Relaxed structures: P63/mmc GaSe(0001) on R-3m Sb2Te3(0001)

4 cells of GaSe(0001) on 3 of Sb2Te3(0001), with [2-1-10] along [10-10]; the film is strained by −1.3% and −1.3% in the plane and +0.6% along its normal. The learned potential PET-MAD placed the film on the substrate, for up to three pairs of terminations. DFT then relaxed up to 6 Å on each side of the interface, with the rest of the substrate held and the rest of the film rigid, and the same atoms of each slab alone.

The strained slab of P63/mmc GaSe(0001) alone (24 Ga and 24 Se atoms), relaxed in r2SCAN+rVV10:
48
Lattice="0 7.4168 0 -6.4231 -3.7084 0 0 0 34.56" pbc="T T F"
Se -4.357 -2.308 6.814
Se -1.146 -0.454 6.814
Se -4.357 1.4 6.814
Se -1.146 3.254 6.814
Ga -3.288 -0.455 7.994
Ga -0.076 1.399 7.994
Ga -3.288 3.253 7.994
Ga -0.076 5.107 7.994
Ga -3.279 -0.455 10.431
Ga -0.068 1.399 10.431
Ga -3.279 3.254 10.431
Ga -0.068 5.108 10.431
Se -4.35 -2.308 11.612
Se -1.139 -0.454 11.612
Se -4.35 1.4 11.612
Se -1.139 3.255 11.612
Se -3.276 -0.45 14.885
Se -0.065 1.405 14.885
Se -3.276 3.259 14.885
Se -0.065 5.113 14.885
Ga -4.346 -2.304 16.064
Ga -1.134 -0.45 16.064
Ga -4.346 1.405 16.064
Ga -1.134 3.259 16.064
Ga -4.343 -2.301 18.497
Ga -1.131 -0.447 18.497
Ga -4.343 1.407 18.497
Ga -1.131 3.261 18.497
Se -3.272 -0.446 19.677
Se -0.06 1.408 19.677
Se -3.272 3.262 19.677
Se -0.06 5.116 19.677
Se -4.346 -2.306 22.947
Se -1.134 -0.451 22.947
Se -4.346 1.403 22.947
Se -1.134 3.257 22.947
Ga -3.275 -0.452 24.127
Ga -0.063 1.402 24.127
Ga -3.275 3.256 24.127
Ga -0.063 5.111 24.127
Ga -3.282 -0.452 26.564
Ga -0.07 1.402 26.564
Ga -3.282 3.256 26.564
Ga -0.07 5.11 26.564
Se -4.352 -2.305 27.746
Se -1.14 -0.451 27.746
Se -4.352 1.403 27.746
Se -1.14 3.257 27.746
